Relaxed point defects in Ta3Si4 (I4/mmm)

Each is one defect in a periodic cell, named by the atoms that it adds and removes. Nearby atoms may have rearranged, and its site needn't be the most stable one. Unless it was free, the lattice is the bulk crystal's, which may come from another functional.

One Ta vacancy (Si36Ta26), relaxed in r2SCAN:
62
Lattice="9.9509 0 0 -4.9755 -4.9755 9.6271 0 -19.9019 19.2542" pbc="T T T"
Ta 0 -3.33 5.588
Ta 3.311 -3.311 5.576
Ta 6.64 -3.311 5.576
Si -1.663 -4.975 6.914
Si 1.663 -4.975 6.914
Si 4.975 -4.975 6.891
Si 0 -6.611 8.277
Si 3.302 -6.649 8.252
Si 6.649 -6.649 8.252
Ta 1.655 -8.296 9.611
Ta 4.975 -8.289 9.636
Ta 8.296 -8.296 9.611
Ta 4.975 -4.975 9.606
Si 0 -9.951 10.98
Si 3.309 -9.951 10.988
Si 6.642 -9.951 10.988
Si -3.311 -6.64 10.984
Si 0 -6.642 10.988
Si 3.311 -6.64 10.984
Si 1.672 -11.623 12.345
Si 8.279 -11.623 12.345
Si -1.672 -8.279 12.345
Si 1.672 -8.279 12.345
Si 4.975 -11.632 12.362
Si 4.975 -8.27 12.362
Ta 0 -13.271 13.669
Ta 3.363 -13.314 13.706
Ta 6.588 -13.314 13.706
Ta -3.32 -9.951 13.669
Ta 0 -9.951 13.676
Ta 3.32 -9.951 13.669
Ta 1.645 -14.926 15.215
Ta 8.305 -14.926 15.215
Ta -1.665 -11.616 15.203
Ta 1.665 -11.616 15.203
Ta 4.975 -11.596 15.215
Si 0 -16.589 16.541
Si 3.356 -16.546 16.505
Si 6.595 -16.546 16.505
Si -3.356 -13.307 16.505
Si 0 -13.264 16.541
Si 3.356 -13.307 16.505
Si 4.975 -18.266 17.904
Si 1.673 -18.229 17.879
Si 8.278 -18.229 17.879
Si -1.636 -14.926 17.904
Si 1.636 -14.926 17.904
Si 4.975 -14.926 17.961
Ta 3.321 -16.581 19.238
Ta 6.63 -16.581 19.238
Ta 3.314 -19.902 19.263
Ta 6.637 -19.902 19.263
Ta 0 -16.588 19.263
Si -1.664 -18.237 20.611
Si 1.664 -18.237 20.611
Si 4.975 -18.236 20.615
Si 0 -19.902 21.924
Si 3.294 -19.902 21.989
Si 6.657 -19.902 21.989
Ta 4.975 -21.557 23.296
Ta -1.612 -21.514 23.333
Ta 1.612 -21.514 23.333

One Si vacancy (Si35Ta27), relaxed in r2SCAN:
62
Lattice="9.9509 0 0 -4.9755 -4.9755 9.6271 0 -19.9019 19.2542" pbc="T T T"
Ta 0 -3.338 5.591
Ta 3.329 -3.329 5.571
Ta 6.622 -3.329 5.571
Si -1.67 -4.975 6.913
Si 1.67 -4.975 6.913
Si 4.975 -4.975 6.912
Si 0 -6.649 8.273
Si 3.317 -6.634 8.275
Si 6.634 -6.634 8.275
Ta 1.64 -8.311 9.604
Ta 4.975 -8.287 9.635
Ta 8.311 -8.311 9.604
Ta 4.975 -4.975 9.626
Si 0 -9.951 10.971
Si 3.312 -9.951 10.988
Si 6.639 -9.951 10.988
Si -3.317 -6.634 10.99
Si 0 -6.639 10.988
Si 3.317 -6.634 10.99
Si 1.674 -11.625 12.342
Si 8.277 -11.625 12.342
Si -1.674 -8.277 12.342
Si 1.674 -8.277 12.342
Si 4.975 -11.624 12.354
Si 4.975 -8.277 12.354
Ta 0 -9.951 13.64
Ta 0 -13.274 13.661
Ta 3.339 -13.29 13.698
Ta 6.612 -13.29 13.698
Ta -3.323 -9.951 13.661
Ta 3.323 -9.951 13.661
Ta 1.638 -14.926 15.218
Ta 8.313 -14.926 15.218
Ta -1.646 -11.597 15.198
Ta 1.646 -11.597 15.198
Ta 4.975 -11.589 15.218
Ta 4.975 -14.926 15.378
Si 3.236 -16.666 16.524
Si 6.715 -16.666 16.524
Si 0 -16.596 16.54
Si 0 -13.257 16.54
Si -3.236 -13.187 16.524
Si 3.236 -13.187 16.524
Si 1.658 -18.243 17.902
Si 4.975 -18.229 17.9
Si 8.292 -18.243 17.902
Si -1.673 -14.926 17.9
Si 1.673 -14.926 17.9
Ta 3.336 -16.566 19.231
Ta 6.615 -16.566 19.231
Ta 3.311 -19.902 19.262
Ta 6.64 -19.902 19.262
Ta 0 -16.59 19.262
Si -1.658 -18.244 20.617
Si 1.658 -18.244 20.617
Si 4.975 -18.238 20.615
Si 0 -19.902 21.986
Si 3.302 -19.902 21.981
Si 6.649 -19.902 21.981
Ta 4.975 -21.554 23.288
Ta -1.636 -21.538 23.325
Ta 1.636 -21.538 23.325
